Relaxed structures: Fm-3m Al(100) on P6/mmm HfB2(10-11)

14 cells of Al(100) on 8 of HfB2(10-11), with [01-3] along [1-210]; the film is strained by +1.7% and −1.9% in the plane and +0.3% along its normal. The learned potential PET-MAD placed the film on the substrate, for up to three pairs of terminations. DFT then relaxed up to 6 Å on each side of the interface, with the rest of the substrate held and the rest of the film rigid, and the same atoms of each slab alone.

The interface (Al84B96Hf48), relaxed in r2SCAN+rVV10:
228
Lattice="-6.2656 0 0 3.1328 -17.6358 0 0 0 38.4" pbc="T T F"
B -3.131 -15.361 7.56
B 0.002 -15.361 7.56
B -1.565 -10.952 7.56
B 1.568 -10.952 7.56
B -3.131 -6.543 7.56
B 0.002 -6.543 7.56
B -4.697 -2.134 7.56
B -1.564 -2.134 7.56
Hf -1.565 -17.211 7.817
Hf 1.567 -17.211 7.817
Hf -3.132 -12.802 7.817
Hf 0.001 -12.802 7.817
Hf -4.698 -8.393 7.817
Hf -1.565 -8.393 7.817
Hf -3.132 -3.984 7.817
Hf 0.001 -3.984 7.817
B -1.565 -14.734 8.04
B 1.568 -14.734 8.04
B -3.131 -10.325 8.04
B 0.002 -10.325 8.04
B -4.697 -5.916 8.04
B -1.565 -5.916 8.04
B -3.131 -1.507 8.04
B 0.002 -1.507 8.04
B -1.566 -13.591 9.57
B 1.566 -13.591 9.57
B -3.133 -9.182 9.57
B 0 -9.182 9.57
B -4.699 -4.773 9.57
B -1.566 -4.773 9.57
B -3.133 -0.364 9.57
B 0 -0.364 9.57
Hf -3.133 -15.508 9.956
Hf 0 -15.508 9.956
Hf -1.567 -11.099 9.956
Hf 1.566 -11.099 9.956
Hf -3.133 -6.69 9.956
Hf 0 -6.69 9.956
Hf -4.7 -2.281 9.956
Hf -1.567 -2.281 9.956
B -1.567 -17.422 10.255
B 1.566 -17.422 10.255
B -3.133 -13.014 10.255
B -0.001 -13.014 10.255
B -4.7 -8.605 10.255
B -1.567 -8.605 10.255
B -3.133 -4.196 10.255
B -0.001 -4.196 10.255
B -1.566 -16.309 11.706
B 1.567 -16.309 11.706
B -3.132 -11.9 11.706
B 0 -11.9 11.706
B -4.699 -7.491 11.706
B -1.566 -7.491 11.706
B -3.132 -3.082 11.706
B 0 -3.082 11.706
Hf -1.566 -13.82 12.057
Hf 1.566 -13.82 12.057
Hf -3.133 -9.411 12.057
Hf 0 -9.411 12.057
Hf -4.699 -5.002 12.057
Hf -1.566 -5.002 12.057
Hf -3.133 -0.593 12.057
Hf 0 -0.593 12.057
B -3.133 -15.753 12.406
B 0 -15.753 12.406
B -1.566 -11.344 12.406
B 1.566 -11.344 12.406
B -3.133 -6.935 12.406
B 0 -6.935 12.406
B -4.699 -2.526 12.406
B -1.566 -2.526 12.406
B -3.133 -14.64 13.831
B 0 -14.64 13.831
B -1.566 -10.231 13.831
B 1.566 -10.231 13.831
B -3.133 -5.822 13.831
B 0 -5.822 13.831
B -4.699 -1.413 13.831
B -1.566 -1.413 13.831
Hf -1.562 -16.564 14.188
Hf 1.567 -16.565 14.188
Hf -3.132 -12.156 14.188
Hf 0.002 -12.154 14.187
Hf -4.705 -7.745 14.191
Hf -1.569 -7.744 14.188
Hf -3.135 -3.335 14.188
Hf -0.003 -3.337 14.19
B -1.563 -14.077 14.541
B 1.568 -14.078 14.539
B -3.137 -9.664 14.537
B -0.002 -9.664 14.54
B -4.703 -5.256 14.538
B -1.57 -5.255 14.537
B -3.131 -0.848 14.542
B 0.002 -0.849 14.539
B -3.126 -17.374 15.978
B 0.008 -17.374 15.992
B -1.561 -12.971 15.988
B 1.57 -12.971 15.978
B -3.14 -8.55 15.977
B -0.013 -8.553 15.992
B -4.704 -4.144 15.977
B -1.575 -4.145 15.985
Hf -3.124 -14.891 16.325
Hf 0.008 -14.89 16.329
Hf -1.568 -10.476 16.31
Hf 1.561 -10.475 16.328
Hf -3.14 -6.062 16.322
Hf -0.017 -6.064 16.327
Hf -4.697 -1.659 16.335
Hf -1.573 -1.659 16.328
B -1.55 -16.808 16.688
B 1.579 -16.801 16.687
B -3.13 -12.407 16.674
B 0.008 -12.403 16.678
B -4.718 -7.986 16.679
B -1.582 -7.98 16.687
B -3.144 -3.573 16.682
B -0.005 -3.572 16.676
B -1.554 -15.69 18.126
B 1.591 -15.68 18.134
B -3.14 -11.277 18.071
B -0.003 -11.276 18.093
B -4.715 -6.846 18.081
B -3.145 -2.462 18.148
B 0.002 -2.454 18.118
B -1.59 -6.864 18.171
Hf -3.108 -17.613 18.422
Hf -3.162 -8.763 18.444
Hf -4.714 -4.38 18.435
Hf 0.042 -17.588 18.513
Hf -1.537 -13.204 18.484
Hf 1.59 -13.191 18.459
Hf -0.038 -8.766 18.498
Hf -1.578 -4.345 18.462
B 0.03 -15.127 18.748
B -1.603 -10.695 18.697
B -1.558 -1.901 18.732
B -3.106 -15.155 18.775
B 1.561 -10.704 18.782
B -3.158 -6.276 18.757
B -0.017 -6.305 18.777
B -4.702 -1.897 18.809
Al -3.089 -11.509 20.332
Al -0.398 -11.173 20.386
Al -4.623 -6.932 20.359
Al 0.265 -2.965 20.487
Al -0.382 -15.72 20.811
Al -2.894 -14.27 20.82
Al 1.522 -9.491 20.754
Al -0.676 -5.639 20.81
Al -3.247 -4.561 20.836
Al -2.191 -1.814 20.786
Al -4.696 -0.599 20.81
Al 2.211 -16.834 20.888
Al -2.071 -8.364 20.966
Al 0.912 -13.284 21.145
Al -4.011 -2.524 22.748
Al -0.263 -1.271 22.746
Al 0.409 -17.623 22.847
Al -0.276 -7.567 22.802
Al -2.791 -6.314 22.809
Al -5.257 -5.017 22.763
Al -1.478 -3.764 22.812
Al -2.077 -16.386 22.856
Al 1.7 -15.154 22.897
Al -0.828 -13.898 22.924
Al -3.2 -12.593 22.926
Al 0.752 -11.216 22.867
Al -1.755 -10.168 22.866
Al -4.096 -8.72 23.074
Al -1.202 -11.971 24.844
Al -0.952 -5.643 24.805
Al -3.413 -4.386 24.817
Al 0.36 -3.143 24.804
Al -2.126 -1.881 24.817
Al -4.603 -0.634 24.815
Al 2.324 -17.035 24.852
Al -0.135 -15.749 24.867
Al -2.624 -14.501 24.871
Al 1.209 -13.22 24.853
Al -3.645 -10.689 24.883
Al 0.139 -9.433 24.861
Al -2.243 -8.156 24.885
Al -4.76 -6.855 24.852
Al 0.467 -17.626 26.829
Al -1.994 -16.366 26.829
Al 1.81 -15.106 26.829
Al -0.652 -13.847 26.829
Al -3.113 -12.587 26.829
Al 0.691 -11.327 26.829
Al -1.77 -10.067 26.829
Al -4.232 -8.808 26.829
Al -0.428 -7.548 26.829
Al -2.889 -6.288 26.829
Al -5.351 -5.029 26.829
Al -1.547 -3.769 26.829
Al -4.008 -2.509 26.829
Al -0.204 -1.25 26.829
Al 2.369 -16.994 28.844
Al -0.093 -15.734 28.844
Al -2.554 -14.475 28.844
Al 1.25 -13.215 28.844
Al -1.211 -11.955 28.844
Al -3.673 -10.696 28.844
Al 0.131 -9.436 28.844
Al -2.33 -8.176 28.844
Al -4.792 -6.917 28.844
Al -0.988 -5.657 28.844
Al -3.449 -4.397 28.844
Al 0.355 -3.137 28.844
Al -2.106 -1.878 28.844
Al -4.568 -0.618 28.844
Al 0.468 -17.626 30.876
Al -1.994 -16.366 30.876
Al 1.81 -15.106 30.876
Al -0.651 -13.847 30.876
Al -3.112 -12.587 30.876
Al 0.692 -11.327 30.876
Al -1.77 -10.068 30.876
Al -4.231 -8.808 30.876
Al -0.427 -7.548 30.876
Al -2.889 -6.289 30.876
Al -5.35 -5.029 30.876
Al -1.546 -3.769 30.876
Al -4.008 -2.509 30.876
Al -0.203 -1.25 30.876

The strained slab of Fm-3m Al(100) alone (Al84), relaxed in r2SCAN+rVV10:
84
Lattice="-6.2656 0 0 3.1328 -17.6358 0 0 0 24" pbc="T T F"
Al 2.357 -16.982 7.023
Al -0.104 -15.723 7.023
Al -2.566 -14.463 7.023
Al 1.239 -13.203 7.023
Al -1.223 -11.943 7.023
Al -3.685 -10.684 7.023
Al 0.12 -9.424 7.023
Al -2.342 -8.164 7.023
Al -4.803 -6.904 7.023
Al -0.999 -5.645 7.023
Al -3.461 -4.385 7.023
Al 0.344 -3.125 7.023
Al -2.118 -1.866 7.023
Al -4.579 -0.606 7.023
Al 0.455 -17.612 9.038
Al -2.006 -16.352 9.038
Al 1.798 -15.093 9.038
Al -0.664 -13.833 9.038
Al -3.125 -12.573 9.038
Al 0.679 -11.313 9.038
Al -1.782 -10.054 9.038
Al -4.244 -8.794 9.038
Al -0.44 -7.534 9.038
Al -2.901 -6.275 9.038
Al -5.363 -5.015 9.038
Al -1.559 -3.755 9.038
Al -4.02 -2.495 9.038
Al -0.216 -1.236 9.038
Al 2.357 -16.982 11.028
Al -0.104 -15.723 11.028
Al -2.566 -14.463 11.028
Al 1.238 -13.203 11.028
Al -1.223 -11.943 11.028
Al -3.685 -10.684 11.028
Al 0.119 -9.424 11.028
Al -2.342 -8.164 11.028
Al -4.803 -6.905 11.028
Al -0.999 -5.645 11.028
Al -3.461 -4.385 11.028
Al 0.343 -3.126 11.028
Al -2.118 -1.866 11.028
Al -4.58 -0.606 11.028
Al 0.455 -17.612 13.01
Al -2.007 -16.352 13.01
Al 1.797 -15.093 13.01
Al -0.664 -13.833 13.01
Al -3.126 -12.573 13.01
Al 0.678 -11.314 13.01
Al -1.783 -10.054 13.01
Al -4.245 -8.794 13.01
Al -0.44 -7.535 13.01
Al -2.902 -6.275 13.01
Al -5.363 -5.015 13.01
Al -1.559 -3.755 13.01
Al -4.021 -2.496 13.01
Al -0.217 -1.236 13.01
Al 2.356 -16.981 15.025
Al -0.105 -15.721 15.025
Al -2.567 -14.461 15.025
Al 1.238 -13.201 15.025
Al -1.224 -11.942 15.025
Al -3.685 -10.682 15.025
Al 0.119 -9.422 15.025
Al -2.343 -8.163 15.025
Al -4.804 -6.903 15.025
Al -1 -5.643 15.025
Al -3.462 -4.384 15.025
Al 0.343 -3.124 15.025
Al -2.119 -1.864 15.025
Al -4.58 -0.605 15.025
Al 0.455 -17.612 17.057
Al -2.006 -16.353 17.057
Al 1.798 -15.093 17.057
Al -0.663 -13.833 17.057
Al -3.125 -12.574 17.057
Al 0.679 -11.314 17.057
Al -1.782 -10.054 17.057
Al -4.244 -8.794 17.057
Al -0.44 -7.535 17.057
Al -2.901 -6.275 17.057
Al -5.363 -5.015 17.057
Al -1.559 -3.756 17.057
Al -4.02 -2.496 17.057
Al -0.216 -1.236 17.057
